Relaxed structures: Pnma TcP3(100) on R-3m CuGaO2(11-20)

4 cells of TcP3(100) on 2 of CuGaO2(11-20), with [010] along [1-10-1]; the film is strained by −3.6% and −4.3% in the plane and +2.1% along its normal. The learned potential PET-MAD placed the film on the substrate, for up to three pairs of terminations. DFT then relaxed up to 6 Å on each side of the interface, with the rest of the substrate held and the rest of the film rigid, and the same atoms of each slab alone.

The interface (30 Cu, 30 Ga, 60 O, 72 P and 24 Tc atoms), relaxed in r2SCAN+rVV10:
216
Lattice="1.7089 5.7267 0 -10.2537 0 0 0 0 57.6" pbc="T T F"
O -5.307 1.853 6.538
O -0.18 1.853 6.538
O -8.362 3.861 6.532
O -3.235 3.861 6.532
Ga -6.836 2.856 6.734
Ga -1.709 2.856 6.734
Cu -8.543 5.72 6.666
Cu -3.417 5.72 6.666
Ga -4.273 2.861 7.905
Ga 0.854 2.861 7.905
O -7.748 1.826 8.073
O -2.621 1.826 8.073
O -5.923 3.894 8.069
O -0.796 3.894 8.069
Cu -5.983 5.723 8.148
Cu -0.856 5.723 8.148
O -5.14 1.857 9.496
O -0.013 1.857 9.496
Ga -6.835 2.862 9.549
Ga -1.709 2.862 9.549
O -8.529 3.866 9.493
O -3.402 3.866 9.493
Cu -8.54 5.725 9.507
Cu -3.413 5.725 9.507
O -7.692 1.848 11
O -2.565 1.848 11
Ga -4.272 2.864 10.958
Ga 0.855 2.864 10.958
O -5.977 3.877 11
O -0.85 3.877 11
Cu -5.979 5.725 10.999
Cu -0.852 5.725 10.999
Cu -5.127 0 12.459
Cu 0 0 12.459
O -5.127 1.851 12.459
O 0 1.851 12.459
Ga -6.836 2.863 12.459
Ga -1.709 2.863 12.459
O -8.545 3.876 12.459
O -3.418 3.876 12.459
Cu -7.69 0 13.939
Cu -2.563 0 13.939
O -7.69 1.851 13.939
O -2.563 1.851 13.939
Ga -4.272 2.863 13.939
Ga 0.854 2.863 13.939
O -5.981 3.876 13.939
O -0.854 3.876 13.939
Cu -5.127 0 15.419
Cu 0 0 15.419
O -5.127 1.851 15.419
O 0 1.851 15.419
Ga -6.836 2.863 15.419
Ga -1.709 2.863 15.419
O -8.545 3.876 15.419
O -3.418 3.876 15.419
Cu -7.69 0 16.899
Cu -2.563 0 16.899
O -7.69 1.851 16.899
O -2.563 1.851 16.899
Ga -4.272 2.863 16.899
Ga 0.854 2.863 16.899
O -5.981 3.876 16.899
O -0.854 3.876 16.899
Cu -5.127 0 18.379
Cu 0 0 18.379
O -5.127 1.851 18.379
O 0 1.851 18.379
Ga -6.836 2.863 18.379
Ga -1.709 2.863 18.379
O -8.545 3.876 18.379
O -3.418 3.876 18.379
Cu -7.69 0 19.859
Cu -2.563 0 19.859
O -7.69 1.851 19.859
O -2.563 1.851 19.859
Ga -4.272 2.863 19.859
Ga 0.854 2.863 19.859
O -5.981 3.876 19.859
O -0.854 3.876 19.859
Cu -5.127 0 21.339
Cu 0 0 21.339
O -5.127 1.851 21.339
O 0 1.851 21.339
Ga -6.836 2.863 21.339
Ga -1.709 2.863 21.339
O -8.545 3.876 21.339
O -3.418 3.876 21.339
O -7.695 1.846 22.799
O -2.561 1.848 22.805
Ga -4.27 2.858 22.829
Ga 0.852 2.867 22.826
O -5.978 3.879 22.804
O -0.86 3.878 22.808
Cu -5.983 5.726 22.806
Cu -0.857 5.726 22.807
Cu -10.237 0.013 24.272
O -5.133 1.831 24.254
O -0.001 1.865 24.301
Ga -6.83 2.853 24.251
Ga -1.711 2.855 24.274
O -8.536 3.886 24.271
O -3.422 3.85 24.329
Cu -3.432 5.703 24.279
O -7.743 1.837 25.714
O -2.551 1.819 25.746
O -5.934 3.86 25.744
Cu -5.99 5.712 25.689
Cu -0.874 5.709 25.686
Ga 0.845 2.919 25.831
O -0.879 3.874 25.756
Ga -4.267 2.784 25.853
O -5.235 1.67 27.044
Ga -6.877 2.852 27.066
O -8.439 3.973 27.129
Cu -10.162 0.045 27.183
Ga -1.726 2.829 27.196
Cu -3.442 5.606 27.199
O 0.054 1.884 27.274
O -3.427 3.753 27.386
P -5.491 5.571 28.891
P -1.761 1.256 29.094
P -0.815 4.14 29.065
P -6.396 2.697 29.259
Tc -5.28 0.805 30.015
Tc 0.256 2.228 29.998
Tc -4.397 3.683 29.966
Tc 1.128 5.108 29.959
P -8.753 0.31 30.341
P -3.264 1.761 30.488
P -8.005 3.196 30.534
P -2.37 4.623 30.465
P -5.262 3.945 32.023
P 0.298 5.379 32.034
P -6.129 1.06 32.056
P -0.556 2.496 32.051
P -8.001 0.073 32.431
P -2.423 1.506 32.486
P -7.114 2.935 32.497
P -1.555 4.365 32.474
P -5.301 0.816 34.088
P 0.257 2.25 34.089
P -4.444 3.684 34.073
P 1.113 5.115 34.079
Tc -8.836 0.344 34.608
Tc -3.282 1.776 34.608
Tc -7.982 3.207 34.608
Tc -2.428 4.639 34.608
P -6.857 1.293 35.508
P -1.303 2.724 35.508
P -6.003 4.156 35.508
P -0.449 5.588 35.508
P -9.634 0.579 36.827
P -4.08 2.011 36.827
P -8.779 3.442 36.827
P -3.225 4.874 36.827
Tc -6.059 1.06 37.722
Tc -0.505 2.491 37.722
Tc -5.205 3.923 37.722
Tc 0.35 5.355 37.722
P -8.076 0.107 38.256
P -2.522 1.539 38.256
P -7.221 2.971 38.256
P -1.667 4.402 38.256
P -5.188 0.816 39.881
P 0.366 2.247 39.881
P -4.333 3.679 39.881
P 1.221 5.11 39.881
P -8.875 0.379 40.285
P -3.321 1.811 40.285
P -8.021 3.243 40.285
P -2.466 4.674 40.285
P -5.987 1.089 41.912
P -0.433 2.521 41.912
P -5.133 3.952 41.912
P 0.421 5.384 41.912
Tc -8.004 0.133 42.44
Tc -2.45 1.565 42.44
Tc -7.15 2.996 42.44
Tc -1.596 4.428 42.44
P -4.427 0.619 43.339
P -9.126 2.051 43.339
P -3.572 3.482 43.339
P -8.272 4.914 43.339
P -1.652 1.335 44.658
P -6.352 2.766 44.658
P -0.798 4.198 44.658
P -5.497 5.63 44.658
Tc -5.228 0.847 45.555
Tc 0.326 2.278 45.555
Tc -4.374 3.71 45.555
Tc 1.18 5.142 45.555
P -8.767 0.369 46.086
P -3.212 1.801 46.086
P -7.912 3.233 46.086
P -2.358 4.665 46.086
P -6.062 1.112 47.715
P -0.508 2.544 47.715
P -5.208 3.975 47.715
P 0.346 5.407 47.715
P -7.931 0.114 48.108
P -2.377 1.546 48.108
P -7.077 2.977 48.108
P -1.523 4.409 48.108
P -5.272 0.866 49.776
P 0.282 2.298 49.776
P -4.418 3.729 49.776
P 1.136 5.161 49.776
Tc -8.758 0.37 50.126
Tc -3.204 1.802 50.126
Tc -7.904 3.234 50.126
Tc -2.349 4.665 50.126
P -6.843 1.359 51.146
P -1.289 2.791 51.146
P -5.988 4.223 51.146
P -0.434 5.654 51.146

The strained slab of Pnma TcP3(100) alone (72 P and 24 Tc atoms), relaxed in r2SCAN+rVV10:
96
Lattice="1.7089 5.7267 0 -10.2537 0 0 0 0 35.84" pbc="T T F"
P -1.631 1.242 6.791
P -6.331 2.674 6.791
P -0.776 4.106 6.791
P -5.476 5.537 6.791
Tc -5.247 0.79 7.88
Tc 0.307 2.221 7.88
Tc -4.393 3.653 7.88
Tc 1.162 5.085 7.88
P -8.729 0.294 8.244
P -3.175 1.725 8.244
P -7.875 3.157 8.244
P -2.321 4.589 8.244
P -6.073 1.05 9.905
P -0.518 2.482 9.905
P -5.218 3.913 9.905
P 0.336 5.345 9.905
P -7.943 0.052 10.296
P -2.388 1.484 10.296
P -7.088 2.916 10.296
P -1.534 4.347 10.296
P -5.254 0.794 11.938
P 0.3 2.226 11.938
P -4.399 3.658 11.938
P 1.155 5.09 11.938
Tc -8.792 0.319 12.448
Tc -3.237 1.751 12.448
Tc -7.937 3.183 12.448
Tc -2.383 4.614 12.448
P -6.812 1.268 13.348
P -1.258 2.7 13.348
P -5.958 4.131 13.348
P -0.404 5.563 13.348
P -9.589 0.555 14.667
P -4.035 1.986 14.667
P -8.734 3.418 14.667
P -3.18 4.85 14.667
Tc -6.014 1.035 15.562
Tc -0.46 2.467 15.562
Tc -5.16 3.899 15.562
Tc 0.395 5.33 15.562
P -8.031 0.083 16.095
P -2.477 1.514 16.095
P -7.176 2.946 16.095
P -1.622 4.378 16.095
P -5.143 0.791 17.72
P 0.411 2.223 17.72
P -4.288 3.654 17.72
P 1.266 5.086 17.72
P -8.83 0.355 18.125
P -3.276 1.787 18.125
P -7.976 3.218 18.125
P -2.421 4.65 18.125
P -5.942 1.064 19.751
P -0.388 2.496 19.751
P -5.088 3.928 19.751
P 0.467 5.359 19.751
Tc -7.959 0.108 20.279
Tc -2.405 1.54 20.279
Tc -7.105 2.972 20.279
Tc -1.551 4.404 20.279
P -4.382 0.595 21.179
P -9.081 2.026 21.179
P -3.527 3.458 21.179
P -8.227 4.889 21.179
P -1.607 1.31 22.497
P -6.307 2.742 22.497
P -0.753 4.174 22.497
P -5.452 5.605 22.497
Tc -5.183 0.822 23.395
Tc 0.371 2.254 23.395
Tc -4.329 3.686 23.395
Tc 1.225 5.117 23.395
P -8.722 0.345 23.925
P -3.167 1.777 23.925
P -7.867 3.208 23.925
P -2.313 4.64 23.925
P -6.018 1.088 25.555
P -0.463 2.519 25.555
P -5.163 3.951 25.555
P 0.391 5.383 25.555
P -7.886 0.089 25.947
P -2.332 1.521 25.947
P -7.032 2.953 25.947
P -1.478 4.385 25.947
P -5.227 0.842 27.616
P 0.327 2.273 27.616
P -4.373 3.705 27.616
P 1.181 5.136 27.616
Tc -8.713 0.346 27.966
Tc -3.159 1.778 27.966
Tc -7.859 3.209 27.966
Tc -2.304 4.641 27.966
P -6.798 1.335 28.985
P -1.244 2.767 28.985
P -5.943 4.198 28.985
P -0.389 5.63 28.985
